Relaxed structures from a DFT study of an ordered monolayer of the sulfonic acid C10H5F17O3S (R-SO3H → RSO3* + H*, R = 1H,1H,2H,2H-perfluorodecyl, H* on a surface anion) on bare monoclinic HfO2(-111)

They can include metastable forms, forms that only their symmetry keeps from distorting, and reference structures, such as a clean host or a free molecule. Many lattices were held, and may come from another functional. Learned potentials proposed many of the starting structures, and made any amorphous part.

A slab (30 C, 51 F, 15 H, 24 Hf, 57 O and 3 S atoms), relaxed in rev-vdW-DF2 with the first 24 atoms held:
180
Lattice="-11.8704 0 0 -0.6602 -7.3552 0 0 0 42" pbc="T T F"
O -4.606 -4.181 1
O -10.211 -0.504 1
O -1.94 -6.94 1.448
O -7.545 -3.262 1.448
O -8.146 -6.856 1.553
O -1.881 -3.178 1.553
O -4.367 -6.727 1.949
Hf -3.089 -5.049 1.904
O -9.972 -3.049 1.949
Hf -8.694 -1.371 1.904
O -10.76 -5.368 2.136
O -4.494 -1.69 2.136
Hf -8.74 -4.799 2.16
Hf -2.475 -1.122 2.16
Hf -6.28 -7.26 2.445
Hf -11.952 -7.039 2.425
Hf -11.885 -3.583 2.445
Hf -5.687 -3.361 2.425
O -6.705 -5.257 2.943
O -0.44 -1.579 2.943
O -1.231 -5.147 3.154
O -6.836 -1.469 3.154
O -4.018 -4.295 3.492
O -9.623 -0.617 3.492
O -8.805 -4.451 4.127
O -2.538 -0.803 4.136
O -5.888 -7.197 4.504
O -11.504 -3.508 4.508
O -12.298 -7.084 4.728
O -6.029 -3.404 4.752
Hf -0.778 -1.651 5.041
Hf -7.052 -5.326 5.053
O -8.32 -6.929 5.198
Hf -0.945 -5.105 5.291
O -2.042 -3.259 5.276
Hf -6.55 -1.417 5.293
O -2.888 -5.691 5.504
Hf -4.001 -3.881 5.495
Hf -9.603 -0.168 5.471
O -8.486 -1.994 5.556
Hf -4.141 -7.252 5.759
Hf -9.746 -3.577 5.751
O -10.772 -5.527 6.05
O -4.456 -1.865 6.072
O -5.319 -5.453 6.271
O -10.896 -1.743 6.275
O -8.066 -4.48 6.624
O -1.723 -0.75 6.621
O -6.494 -0.944 7.312
O -0.974 -4.776 7.37
O -9.296 -0.085 7.628
O -3.66 -3.949 7.653
O -4.399 -7.267 7.881
O -10.166 -3.698 7.855
Hf -4.854 -1.976 8.149
Hf -11.057 -5.646 8.193
O -6.065 -3.561 8.368
Hf -10.485 -1.69 8.402
Hf -5.012 -5.37 8.455
O -12.289 -7.24 8.627
Hf -8.082 -4.125 8.65
Hf -1.737 -0.508 8.634
O -6.917 -5.945 8.665
O -0.591 -2.267 8.655
Hf -1.887 -3.786 8.897
O -8.487 -2.123 8.881
Hf -7.561 -0.168 8.94
O -3.042 -2.043 9.063
O -9.325 -5.679 9.305
O -2.907 -5.749 9.435
O -5.814 -1.082 9.776
O -12.078 -4.747 9.859
H -2.972 -5.873 10.407
H -11.644 -4.209 10.549
O -5.143 -5.147 10.613
O -10.516 -1.685 10.584
H -5.415 -1.036 10.671
O -7.334 -4.021 10.803
O -1.731 -0.707 10.919
O -8.361 -0.52 10.954
O -1.991 -3.176 11.162
H -11.216 -6.305 11.347
S -6.369 -4.921 11.49
S -2.429 -1.828 11.646
S -9.583 -1.075 11.597
O -3.873 -1.656 11.725
O -6.934 -6.163 11.965
C -11.119 -7.002 12.193
H -12.122 -7.354 12.472
H -4.804 -3.477 12.462
O -9.313 -1.945 12.707
C -5.662 -4.025 12.87
H -6.763 -2.151 12.973
H -9.329 -6.134 13.085
F -10.886 -4.115 13.089
H -0.738 -1.767 13.308
C -1.836 -1.692 13.324
H -2.586 -6.866 13.37
C -10.353 -6.423 13.377
H -5.311 -4.823 13.544
C -6.628 -3.068 13.568
H -7.625 -3.505 13.721
H -3.456 -0.333 13.796
C -11.057 -5.2 13.926
H -2.247 -2.563 13.859
C -2.361 -0.372 13.901
F -0.552 -5.406 13.999
H -10.281 -7.179 14.175
F -4.72 -2.35 14.801
C -6.054 -2.714 14.927
F -6.51 -0.391 14.954
F -2.914 -5.23 15.282
F -9.175 -4.68 15.259
C -10.535 -4.847 15.356
F -10.731 -2.485 15.359
C -2.015 -0.246 15.369
F -0.644 -0.219 15.527
F -8.131 -1.764 15.583
F -6.081 -3.822 15.749
C -6.783 -1.539 15.654
F -4.661 -6.435 15.899
C -3.302 -6.321 16.02
F -0.638 -3.659 15.966
F -10.778 -5.939 16.144
C -11.146 -3.585 16.051
F -2.475 -1.338 16.065
F -7.113 -6.313 17.169
C -6.398 -1.352 17.17
F -5.038 -1.363 17.281
C -2.933 -6.088 17.525
F -3.088 -3.707 17.473
F -1.573 -6.026 17.616
C -10.753 -3.439 17.57
F -10.771 -1.054 17.59
F -9.391 -3.468 17.662
F -8.309 -0.045 17.705
C -6.95 -0.037 17.836
F -6.901 -2.416 17.86
F -4.889 -4.85 18.08
F -0.773 -2.115 18.142
F -3.378 -7.166 18.23
C -3.532 -4.788 18.176
F -11.262 -4.503 18.251
C -11.284 -2.128 18.254
C -7.257 -7.238 19.365
F -7.359 -4.845 19.366
F -5.898 -7.225 19.495
C -3.145 -4.592 19.691
F -3.217 -2.206 19.682
F -11.667 -6.947 19.797
F -1.785 -4.544 19.786
C -10.912 -1.984 19.774
F -9.194 -5.955 19.929
F -9.552 -1.961 19.878
C -7.832 -5.935 20.034
F -7.089 -0.959 20.04
F -5.084 -3.282 20.206
C -3.726 -3.285 20.345
F -3.598 -5.666 20.398
F -0.97 -0.697 20.375
F -11.387 -3.061 20.463
C -11.479 -0.689 20.453
C -7.469 -5.767 21.55
F -7.702 -3.368 21.616
F -6.115 -5.674 21.677
C -3.395 -3.122 21.87
F -3.38 -0.708 21.934
F -2.042 -3.15 22.044
C -11.115 -0.519 21.966
F -9.777 -0.506 22.149
F -9.437 -4.563 22.247
C -8.087 -4.502 22.238
F -7.902 -6.853 22.251
F -12.283 -6.693 22.389
F -5.268 -1.719 22.431
C -3.921 -1.797 22.52
F -3.951 -4.153 22.569
F -11.648 -1.51 22.711
F -7.648 -4.463 23.517
F -3.573 -1.8 23.826

A slab (30 C, 51 F, 15 H, 24 Hf, 57 O and 3 S atoms), relaxed in rev-vdW-DF2 with the first 24 atoms held:
180
Lattice="6.9255 11.0328 0 -5.6051 3.6776 0 0 0 42" pbc="T T F"
O -3.946 3.174 1
O 2.319 6.852 1
O -0.62 7.771 1.448
O 5.645 11.448 1.448
O -1.22 4.177 1.553
O -0.56 11.532 1.553
Hf -2.428 2.306 1.904
O 2.559 4.306 1.949
Hf -1.768 9.662 1.904
O 3.219 11.661 1.949
O -3.834 5.665 2.136
O 2.431 9.343 2.136
Hf -1.815 6.234 2.16
Hf 4.451 9.911 2.16
Hf 0.645 3.772 2.445
Hf -5.026 3.994 2.425
Hf 1.239 7.671 2.425
Hf 1.305 11.128 2.445
O 0.221 5.776 2.943
O 0.881 13.131 2.943
O -0.571 2.208 3.154
O 0.089 9.564 3.154
O -3.357 3.06 3.492
O 2.908 6.738 3.492
O -1.875 6.581 4.13
O 4.391 10.255 4.125
O 1.038 3.851 4.501
O 1.691 11.198 4.512
O -5.37 3.964 4.739
O 0.891 7.619 4.745
Hf -0.119 5.704 5.045
Hf 0.535 13.069 5.048
O -1.39 4.105 5.198
O 4.873 7.774 5.226
Hf -0.283 2.27 5.303
Hf 0.377 9.61 5.288
Hf -3.339 3.522 5.473
Hf 2.931 7.156 5.49
O -1.555 9.019 5.543
O -2.218 1.69 5.571
Hf -2.821 7.453 5.755
Hf 3.447 11.142 5.751
O 2.439 9.158 6.047
O -3.817 5.528 6.058
O 1.613 5.58 6.286
O 2.296 12.979 6.26
O -1.123 6.54 6.633
O 5.139 10.232 6.611
O -0.216 2.739 7.334
O 0.382 10.043 7.343
O -3 3.608 7.612
O 3.266 7.122 7.659
O 3.041 11.051 7.832
O -3.092 7.424 7.904
Hf 2.115 9.059 8.141
Hf -4.144 5.403 8.183
O -5.41 3.841 8.343
Hf 1.94 5.681 8.447
O 0.85 7.475 8.399
Hf 2.688 13.062 8.383
Hf 5.144 10.63 8.63
O 0.014 5.089 8.676
Hf -1.113 6.828 8.652
O 0.776 12.487 8.738
Hf -1.304 3.484 8.928
Hf -0.514 10.981 8.923
O -2.245 1.569 8.953
O 3.893 9.015 9.089
O -2.39 5.333 9.317
O -1.601 8.98 9.406
O 0.466 2.622 9.801
O 1.123 9.895 9.811
O -4.149 2.795 10.435
H -1.605 8.874 10.382
O 1.783 5.87 10.607
H 1.628 10.076 10.632
H 0.575 2.675 10.766
O -0.411 6.989 10.838
O 5.322 10.369 10.856
O -1.814 3.137 11.08
O -0.588 11.575 11.156
S 0.614 6.148 11.531
S -3.206 2.974 11.586
H -3.265 5.305 11.555
S 4.66 9.279 11.643
O 3.227 9.485 11.811
O 0.081 4.949 12.128
H -4.76 4.57 12.264
C -3.658 4.562 12.267
H 2.174 7.732 12.281
O 3.56 13.004 12.609
C 1.392 7.148 12.785
H 0.31 9.022 13.007
H 0.887 12.967 13.141
C 5.402 9.39 13.266
H 1.86 6.399 13.445
H 5.42 11.574 13.413
C 0.441 8.07 13.548
F -3.078 7.133 13.6
C -3.096 4.744 13.677
H -1.994 4.777 13.669
H -0.553 7.622 13.7
H 5.014 8.521 13.818
H 3.871 10.816 13.795
C 4.959 10.706 13.906
F 0.611 2.433 14.062
H -3.416 3.912 14.324
C -3.631 6.038 14.259
F 2.38 8.632 14.832
C 1.032 8.334 14.923
F 0.845 10.683 15.2
F -0.993 9.473 15.408
C 5.288 10.763 15.38
F -1.803 2.095 15.578
F 6.655 10.851 15.569
F 0.931 7.189 15.682
C 0.347 9.505 15.694
C -3.328 6.205 15.784
F 3.263 11.935 15.779
F -1.963 6.285 15.911
F 2.248 4.886 15.985
F 4.868 9.617 16.021
C 4.595 11.973 16.095
F 0.307 3.834 16.163
F -3.756 5.079 16.428
C 1.632 3.775 16.482
C 0.532 9.446 17.251
F 4.492 7.461 17.533
F 1.844 9.183 17.521
F -0.233 8.415 17.711
F 1.031 11.725 17.676
C 4.713 11.997 17.66
F -3.922 2.639 17.821
F -0.908 0.759 18.006
F -1.804 3.288 17.974
C 0.118 10.765 17.993
C 1.74 3.777 18.053
F 0.087 5.507 18.2
F 3.961 10.971 18.152
C -2.693 2.312 18.32
F 2.228 6.082 18.356
F -2.575 7.198 18.412
F 0.948 2.776 18.529
C 1.303 5.142 18.705
C 0.041 10.651 19.557
F 0.313 13.02 19.836
C -2.801 2.263 19.887
F 3.865 8.511 19.932
F -0.838 9.663 19.886
F 1.281 10.32 20.026
F -2.53 4.647 20.064
F -4.579 3.821 20.22
F 3.223 12.334 20.233
C 1.191 5.119 20.273
C 5.169 8.289 20.271
F -1.576 1.926 20.389
F 1.375 7.51 20.388
C -3.271 3.61 20.551
F -0.647 6.616 20.569
F 0.332 4.13 20.65
F 2.427 4.847 20.787
C 0.667 6.461 20.896
C -0.33 11.916 21.835
C -3.144 3.624 22.115
F 4.935 10.601 22.093
F 0.984 11.994 22.189
F -3.351 6.012 22.307
F -0.839 10.74 22.302
F 3.187 9.304 22.408
F -1.825 3.648 22.453
C 0.77 6.554 22.455
F -3.71 2.496 22.635
C 4.524 9.402 22.565
F 0.439 1.141 22.66
C -3.825 4.85 22.811
F 0.19 7.713 22.845
F 2.057 6.558 22.861
F 0.128 5.524 23.048
F 4.808 9.335 23.885
F -3.54 4.802 24.132

A slab (30 C, 51 F, 15 H, 24 Hf, 57 O and 3 S atoms), relaxed in rev-vdW-DF2 with the first 24 atoms held:
180
Lattice="-11.8704 0 0 -0.6602 -7.3552 0 0 0 42" pbc="T T F"
O -4.606 -4.181 1
O -10.211 -0.504 1
O -1.94 -6.94 1.448
O -7.545 -3.262 1.448
O -8.146 -6.856 1.553
O -1.881 -3.178 1.553
O -4.367 -6.727 1.949
Hf -3.089 -5.049 1.904
O -9.972 -3.049 1.949
Hf -8.694 -1.371 1.904
O -10.76 -5.368 2.136
O -4.494 -1.69 2.136
Hf -8.74 -4.799 2.16
Hf -2.475 -1.122 2.16
Hf -6.28 -7.26 2.445
Hf -11.952 -7.039 2.425
Hf -11.885 -3.583 2.445
Hf -5.687 -3.361 2.425
O -6.705 -5.257 2.943
O -0.44 -1.579 2.943
O -1.231 -5.147 3.154
O -6.836 -1.469 3.154
O -4.018 -4.295 3.492
O -9.623 -0.617 3.492
O -8.803 -4.477 4.134
O -2.539 -0.776 4.128
O -5.897 -7.184 4.507
O -11.495 -3.52 4.505
O -12.292 -7.08 4.748
O -6.034 -3.41 4.73
Hf -7.042 -5.331 5.043
Hf -0.791 -1.646 5.054
O -2.053 -3.251 5.214
O -8.313 -6.935 5.256
Hf -0.946 -5.096 5.293
Hf -6.549 -1.427 5.285
O -2.881 -5.672 5.55
Hf -4.001 -3.852 5.477
O -8.492 -2.014 5.513
Hf -9.605 -0.2 5.494
Hf -4.143 -7.251 5.755
Hf -9.746 -3.577 5.755
O -4.498 -1.853 6.043
O -10.728 -5.544 6.078
O -5.293 -5.424 6.284
O -10.925 -1.772 6.271
O -8.001 -4.442 6.62
O -1.786 -0.781 6.63
O -0.901 -4.64 7.321
O -6.564 -1.061 7.34
O -3.694 -3.791 7.635
O -9.267 -0.266 7.653
O -3.888 -0.008 7.845
O -10.014 -3.597 7.876
Hf -11.119 -5.653 8.16
Hf -4.798 -1.967 8.182
O -12.326 -7.238 8.413
Hf -4.889 -5.379 8.434
Hf -10.612 -1.698 8.443
Hf -8.004 -4.191 8.631
O -6.033 -3.573 8.579
O -6.859 -5.944 8.659
O -0.644 -2.272 8.665
Hf -1.812 -0.442 8.657
Hf -1.96 -3.839 8.929
Hf -7.485 -0.113 8.891
O -2.901 -5.803 8.971
O -9.316 -5.715 9.076
O -3.042 -1.996 9.251
O -8.506 -2.093 9.423
O -12.091 -4.762 9.8
O -5.806 -1.045 9.782
H -8.592 -2.199 10.395
O -10.725 -1.541 10.604
H -5.638 -1.474 10.649
O -4.925 -5.202 10.687
H -11.69 -4.645 10.686
O -7.935 -4.458 10.929
O -1.042 -0.424 10.885
O -2.794 -4.03 10.981
O -8.333 -6.931 11.114
S -4.201 -4.141 11.45
O -4.926 -2.891 11.509
S -11.912 -1.313 11.524
S -8.637 -5.566 11.655
O -10.054 -5.297 11.86
O -0.561 -2.554 12.055
H -11.1 -7.045 12.361
C -11.098 -0.423 12.844
H -6.806 -5.796 13.109
H -3.544 -5.675 13.108
C -4.038 -4.691 13.137
C -7.878 -5.614 13.273
H -10.482 -1.205 13.32
H -1.138 -6.122 13.448
H -2.273 -3.441 13.445
H -5.051 -4.811 13.54
F -3.474 -1.333 13.539
H -7.652 -3.469 13.566
C -0.813 -7.096 13.849
H -8.318 -6.49 13.772
C -8.188 -4.319 14.016
H -9.271 -4.12 13.955
C -3.213 -3.697 13.961
H -1.046 -0.343 14.08
F -5.27 -2.437 14.235
C -3.899 -2.378 14.342
F -10.624 -6.479 14.902
H -2.95 -4.215 14.892
C -11.925 -6.878 15.156
F -0.495 -4.581 15.438
C -7.811 -4.394 15.484
F -6.439 -4.469 15.632
F -7.93 -2.027 15.596
F -4.465 -6.984 15.665
C -3.559 -1.998 15.818
F -2.19 -1.873 15.886
F -11.185 -0.704 15.861
F -2.049 -6.027 16.088
C -0.697 -5.787 16.063
F -8.322 -5.526 16.076
F -9.73 -3.199 16.15
C -8.364 -3.15 16.256
F -5.569 -0.805 16.296
C -4.215 -0.703 16.409
F -3.939 -3.049 16.608
C -12.065 -5.694 17.55
F -10.703 -5.699 17.554
F -12.04 -3.313 17.695
F -4.536 -5.433 17.836
C -7.986 -3.038 17.771
F -6.625 -3.049 17.872
F -8.028 -0.653 17.851
C -3.865 -0.459 17.928
F -2.508 -0.46 18.068
F -0.64 -6.797 18.216
F -2.067 -4.365 18.161
F -6.44 -6.454 18.342
C -0.708 -4.408 18.3
F -8.487 -4.134 18.408
F -9.89 -1.737 18.375
C -5.088 -6.473 18.523
C -8.532 -1.748 18.489
F -4.38 -1.491 18.653
C -12.24 -4.334 19.835
F -0.351 -1.94 19.911
F -10.884 -4.389 19.979
F -4.707 -3.89 19.994
C -8.164 -1.648 20.017
F -8.79 -6.616 20.101
C -4.787 -6.275 20.057
F -6.806 -1.686 20.136
F -3.435 -6.325 20.24
F -2.256 -2.97 20.386
F -0.922 -5.408 20.464
F -6.658 -4.839 20.457
C -0.899 -3.024 20.532
C -5.309 -4.921 20.647
F -10.041 -0.277 20.591
F -8.695 -2.724 20.666
C -8.683 -0.342 20.723
F -5.362 -7.29 20.763
C -0.579 -2.91 22.06
F -0.773 -0.504 22.15
C -5.055 -4.718 22.179
F -11.097 -2.865 22.227
C -8.345 -0.252 22.252
F -8.864 -5.202 22.401
F -6.996 -0.353 22.426
F -3.743 -4.826 22.477
F -5.475 -3.476 22.512
F -1.068 -3.997 22.72
F -2.535 -1.678 22.74
C -1.184 -1.64 22.753
C -9.465 -6.28 22.948
F -10.805 -6.13 22.858
F -5.746 -5.618 22.91
F -8.952 -1.279 22.912
F -0.765 -1.621 24.038
F -9.124 -6.348 24.254

A slab (10 C, 17 F, 5 H, 12 Hf, 27 O and 1 S atoms), relaxed in rev-vdW-DF2 with the first 12 atoms held:
72
Lattice="6.2653 3.6776 0 -5.6051 3.6776 0 0 0 42" pbc="T T F"
O -3.946 3.174 1
O 4.985 4.093 1.448
O -1.22 4.177 1.553
Hf -2.428 2.306 1.904
O 2.559 4.306 1.949
O 1.771 1.988 2.136
Hf 3.791 2.556 2.16
Hf 0.645 3.773 2.445
Hf -5.026 3.994 2.425
O 0.221 5.776 2.943
O -0.571 2.208 3.154
O -3.358 3.061 3.492
O 3.731 2.902 4.135
O 1.035 3.848 4.506
O 0.233 0.27 4.738
Hf -0.127 5.709 5.063
O -1.392 4.103 5.213
Hf -0.279 2.254 5.273
Hf -3.342 3.501 5.478
O -2.217 1.679 5.56
Hf 2.786 3.776 5.769
O 1.779 1.828 6.058
O 1.63 5.595 6.283
O 4.485 2.888 6.651
O -0.239 2.706 7.299
O -3.022 3.568 7.609
O 2.422 3.681 7.896
Hf 1.483 1.714 8.197
O 0.208 0.143 8.439
Hf 1.993 5.685 8.433
Hf 4.471 3.248 8.695
O 0.045 5.095 8.68
Hf -1.259 3.499 8.814
O -2.28 1.626 9.126
O -2.383 5.3 9.313
O 0.372 2.542 9.835
H 0.708 3.085 10.578
O 1.781 5.899 10.623
O 5.121 3.202 10.851
S 0.497 5.913 11.409
O -0.036 4.578 11.64
H 1.39 0.875 12.048
C 0.785 0.665 12.947
H -0.081 1.343 12.941
C 0.992 6.557 12.99
H 1.805 5.883 13.296
F 2.882 2.869 13.5
H 0.135 6.404 13.66
F -2.747 3.948 14.029
C -3.95 4.613 14.162
F 0.826 3.169 14.285
C 1.973 2.438 14.436
F -4.558 4.126 15.308
F 2.632 5.031 15.297
F 4.551 3.938 15.536
C 2.535 2.714 15.876
C 3.284 4.08 16.03
F -2.197 5.402 16.216
F 1.485 2.704 16.748
F -1.657 2.753 16.652
C 3.36 4.578 17.517
C -1.776 1.966 17.762
F 2.153 5.125 17.837
F -0.602 1.301 17.961
F 3.592 3.511 18.334
F -0.44 4.549 18.421
F -3.082 3.736 18.692
C -2.058 2.888 18.995
C -0.854 3.775 19.448
F 0.181 3.025 19.883
F -2.42 2.102 20.053
F -1.262 4.575 20.459

A slab (10 C, 17 F, 5 H, 12 Hf, 27 O and 1 S atoms), relaxed in rev-vdW-DF2 with the first 12 atoms held:
72
Lattice="6.2653 3.6776 0 -5.6051 3.6776 0 0 0 42" pbc="T T F"
O -3.946 3.174 1
O 4.985 4.093 1.448
O -1.22 4.177 1.553
Hf -2.428 2.306 1.904
O 2.559 4.306 1.949
O 1.771 1.988 2.136
Hf 3.791 2.556 2.16
Hf 0.645 3.773 2.445
Hf -5.026 3.994 2.425
O 0.221 5.776 2.943
O -0.571 2.208 3.154
O -3.358 3.061 3.492
O 3.732 2.908 4.136
O 1.037 3.848 4.505
O 0.232 0.271 4.738
Hf -0.128 5.709 5.063
O -1.394 4.104 5.203
Hf -0.278 2.256 5.272
Hf -3.343 3.506 5.477
O -2.215 1.681 5.571
Hf 2.787 3.776 5.77
O 1.777 1.831 6.06
O 1.63 5.596 6.279
O 4.48 2.874 6.655
O -0.227 2.735 7.296
O -3.021 3.581 7.605
O 2.424 3.688 7.9
Hf 1.482 1.725 8.203
O 0.201 0.161 8.403
Hf 1.999 5.695 8.423
Hf 4.479 3.253 8.699
O 0.06 5.103 8.718
Hf -1.258 3.51 8.805
O -2.266 1.633 9.109
O -2.379 5.305 9.312
O 0.363 2.57 9.861
H 0.749 3.095 10.593
O 1.853 6.041 10.569
O 5.141 3.216 10.843
S 0.629 6.089 11.447
O 0.237 4.765 11.895
H 0.695 0.723 12.407
H -3.092 2.529 12.604
C -5.072 3.395 12.826
C -3.79 2.799 13.412
F -2.763 4.938 13.578
H 0.366 7.108 13.551
F -0.943 2.866 13.943
H 2.256 5.571 13.997
C -3.095 3.81 14.302
C -1.795 3.236 14.95
F -3.937 4.219 15.319
F -0.779 5.376 15.304
F 1.205 3.605 15.404
F -2.156 2.106 15.639
C -1.037 4.189 15.938
C 0.336 3.621 16.461
F 0.151 2.346 16.907
F -1.857 4.43 16.999
F 3.19 3.654 17.117
F 1.194 5.725 17.155
C 0.984 4.458 17.623
C 2.343 3.877 18.164
F -2.861 2.308 18.579
F 0.115 4.506 18.673
F 2.082 2.688 18.782
F 5.301 3.978 18.796
C 3.078 4.81 19.189
C 4.406 4.225 19.779
F 2.243 5.07 20.237
F 4.181 3.086 20.466
F -1.332 1.465 20.62

A slab (10 C, 17 F, 5 H, 12 Hf, 27 O and 1 S atoms), relaxed in rev-vdW-DF2 with the first 12 atoms held:
72
Lattice="6.2653 3.6776 0 -5.6051 3.6776 0 0 0 42" pbc="T T F"
O -3.946 3.174 1
O 4.985 4.093 1.448
O -1.22 4.177 1.553
Hf -2.428 2.306 1.904
O 2.559 4.306 1.949
O 1.771 1.988 2.136
Hf 3.791 2.556 2.16
Hf 0.645 3.773 2.445
Hf -5.026 3.994 2.425
O 0.221 5.776 2.943
O -0.571 2.208 3.154
O -3.358 3.061 3.492
O 3.733 2.909 4.135
O 1.037 3.848 4.505
O 0.233 0.272 4.737
Hf -0.127 5.709 5.063
O -1.393 4.104 5.202
Hf -0.278 2.256 5.272
Hf -3.342 3.506 5.477
O -2.214 1.681 5.572
Hf 2.788 3.776 5.77
O 1.779 1.831 6.059
O 1.631 5.596 6.279
O 4.481 2.875 6.655
O -0.225 2.736 7.295
O -3.019 3.581 7.605
O 2.426 3.689 7.9
Hf 1.484 1.726 8.203
O 0.202 0.162 8.402
Hf 2.001 5.695 8.423
Hf 4.481 3.254 8.699
O 0.062 5.104 8.717
Hf -1.256 3.51 8.804
O -2.263 1.633 9.109
O -2.378 5.305 9.313
O 0.364 2.569 9.857
H 0.742 3.096 10.592
O 1.855 6.043 10.569
O 5.143 3.216 10.847
S 0.626 6.074 11.441
O 0.226 4.742 11.859
H 0.631 0.696 12.487
H -3.02 2.734 12.568
C -5.084 3.341 12.853
C -3.764 2.773 13.377
H 0.37 6.976 13.596
H 2.363 5.43 13.77
F -1.009 2.919 13.974
F -3.038 4.945 14.058
C -3.217 3.64 14.492
C -1.844 3.145 15.036
F -0.448 5.069 15.284
F -4.108 3.676 15.542
F -2.053 1.947 15.67
C -1.121 4.132 16.024
F 0.575 2.474 16.241
F 1.885 4.671 16.683
F -2.044 4.772 16.794
C -0.102 3.408 16.97
C 0.948 4.363 17.627
F -0.803 2.787 17.963
F 0.327 5.511 18.024
F 3.948 3.982 18.236
F 1.872 2.395 18.642
C 1.668 3.726 18.872
F 2.915 5.744 19.127
C 3.053 4.384 19.182
F 0.856 3.863 19.96
C 3.662 4.025 20.574
F 4.92 4.52 20.635
F 3.715 2.682 20.735
F 2.94 4.562 21.579
